Relaxed crystal structures

Sc5Sb2 (C2/c), relaxed in r2SCAN+rVV10:
{"group": "C2/c", "cell": {"a": 14.804, "b": 5.859, "c": 7.752, "beta": 96.06}, "sites": [["Sc", "8f", 0.0988, 0.1383, 0.4344], ["Sc", "8f", 0.2252, 0.5972, 0.3128], ["Sc", "4e", 0, 0.6673, 0.25], ["Sb", "8f", 0.1015, 0.326, 0.0829]]}

Sc3Se (Pnma), relaxed in r2SCAN+rVV10:
{"group": "Pnma", "cell": {"a": 6.565, "b": 8.71, "c": 6.052}, "sites": [["Sc", "4c", 0.0204, 0.25, 0.8338], ["Sc", "8d", 0.1925, 0.0473, 0.3696], ["Se", "4c", 0.8658, 0.25, 0.4189]]}
